Relaxed surfaces of TbPtP (P-6m2)

Miller indices refer to the conventional cell with roughly a = 4.1 Å, c = 3.9 Å. A slab's termination, or an adsorbate's site, needn't be the most stable one. Unless it was free, the lattice is the bulk crystal's, which may come from another functional.

A (10-11) slab (3 P, 3 Pt and 3 Tb atoms), relaxed in RPBE with the first 3 atoms held:
9
Lattice="4.1562 0 0 2.0781 5.3557 0 0 0 21.599" pbc="T T F"
Pt 2.078 3.599 10.355
Tb 2.078 0.518 10.8
P 4.156 2.792 11.244
Pt 2.078 0.516 7.925
Tb 4.156 2.713 8.322
P 2.078 4.956 8.284
Pt 4.156 1.227 13.074
Tb 2.078 3.523 13.345
P 2.078 0.29 13.755

A (10-11) slab (3 P, 3 Pt and 3 Tb atoms), relaxed in RPBE with the first 5 atoms held:
9
Lattice="4.1562 0 0 2.0781 5.3557 0 0 0 21.599" pbc="T T F"
Pt 2.078 0.516 6.675
P 2.078 4.956 7.034
Tb 4.156 2.713 7.072
Pt 2.078 3.599 9.105
Tb 2.078 0.518 9.55
P 4.156 2.67 9.967
Pt 4.156 1.155 11.832
Tb 2.078 3.451 12.081
P 2.078 0.209 12.505

A (10-11) slab with C added as an adsorbate (1 C, 6 P, 6 Pt and 6 Tb atoms), relaxed in RPBE with the first 10 atoms held:
19
Lattice="2.0781 5.3557 0 -6.2343 5.3557 0 0 0 21.599" pbc="T T F"
P -4.156 5.646 6.594
P 0 5.646 6.594
Tb -2.078 3.523 7.004
Tb -4.156 8.878 7.004
Pt 0 1.227 7.275
Pt -2.078 6.582 7.275
P 0 2.792 9.105
P -2.078 8.148 9.105
Tb -4.156 5.873 9.55
Tb 0 5.873 9.55
Pt -4.168 9.1 9.915
Pt -2.077 3.642 10.042
P -4.191 10.53 11.934
Tb -2.294 8.082 12.007
Tb 0.215 2.797 12.08
P -1.946 4.658 12.281
Pt -4.027 5.722 12.445
Pt -0.079 6.13 12.503
C -2.075 2.884 12.603

A (10-11) slab with C added as an adsorbate (1 C, 6 P, 6 Pt and 6 Tb atoms), relaxed in RPBE with the first 10 atoms held:
19
Lattice="2.0781 5.3557 0 -6.2343 5.3557 0 0 0 21.599" pbc="T T F"
P -4.156 5.646 6.594
P 0 5.646 6.594
Tb -2.078 3.523 7.004
Tb -4.156 8.878 7.004
Pt 0 1.227 7.275
Pt -2.078 6.582 7.275
P 0 2.792 9.105
P -2.078 8.148 9.105
Tb -4.156 5.873 9.55
Tb 0 5.873 9.55
Pt -2.083 3.733 9.918
Pt -4.163 8.93 10.083
P -2.094 5.128 12.028
Tb -1.922 8.067 12.045
Tb -0.169 3.042 12.078
Pt -4.194 6.093 12.401
Pt 0.094 6.043 12.469
P -4.062 9.699 12.529
C 0.023 0.759 12.75

A (10-11) slab with O added as an adsorbate (1 O, 6 P, 6 Pt and 6 Tb atoms), relaxed in RPBE with the first 10 atoms held:
19
Lattice="2.0781 5.3557 0 -6.2343 5.3557 0 0 0 21.599" pbc="T T F"
P -4.156 5.646 6.594
P 0 5.646 6.594
Tb -2.078 3.523 7.004
Tb -4.156 8.878 7.004
Pt 0 1.227 7.275
Pt -2.078 6.582 7.275
P 0 2.792 9.105
P -2.078 8.148 9.105
Tb -4.156 5.873 9.55
Tb 0 5.873 9.55
Pt -2.06 3.602 10.002
Pt -4.165 8.979 9.982
P -4.142 10.638 11.678
P -2.108 4.927 11.951
Tb 0.226 2.788 12.28
Tb -2.308 8.143 12.264
Pt -0.034 5.851 12.421
Pt -4.154 5.72 12.6
O -4.164 7.896 13.317

A (10-11) slab with O added as an adsorbate (1 O, 6 P, 6 Pt and 6 Tb atoms), relaxed in RPBE with the first 10 atoms held:
19
Lattice="2.0781 5.3557 0 -6.2343 5.3557 0 0 0 21.599" pbc="T T F"
Pt -4.156 5.872 6.675
Pt 0 5.872 6.675
P -2.078 4.956 7.034
P -4.156 10.311 7.034
Tb 0 2.713 7.072
Tb -2.078 8.069 7.072
Pt -2.078 3.599 9.105
Pt -4.156 8.954 9.105
Tb -4.156 5.873 9.55
Tb 0 5.873 9.55
P -0.003 2.653 9.955
P -2.08 8.039 9.984
Pt -2.127 6.306 11.719
Pt 0.057 1.044 11.763
Tb -2.148 3.347 12.171
Tb -4.106 8.795 12.182
P 0.006 5.5 12.538
P -4.155 5.763 12.685
O -4.161 4.116 13.131

A (10-11) slab (6 P, 6 Pt and 6 Tb atoms), relaxed in RPBE with the first 10 atoms held:
18
Lattice="2.0781 5.3557 0 -6.2343 5.3557 0 0 0 21.599" pbc="T T F"
P -4.156 5.646 6.594
P 0 5.646 6.594
Tb -2.078 3.523 7.004
Tb -4.156 8.878 7.004
Pt 0 1.227 7.275
Pt -2.078 6.582 7.275
P 0 2.792 9.105
P -2.078 8.148 9.105
Tb -4.156 5.873 9.55
Tb 0 5.873 9.55
Pt -2.078 3.695 10.02
Pt -4.156 9.054 10.019
Tb -0.002 2.776 12.028
Tb -2.08 8.127 12.021
P -2.084 5.022 12.079
P -4.162 10.395 12.068
Pt -4.159 5.937 12.437
Pt -0.008 5.94 12.435
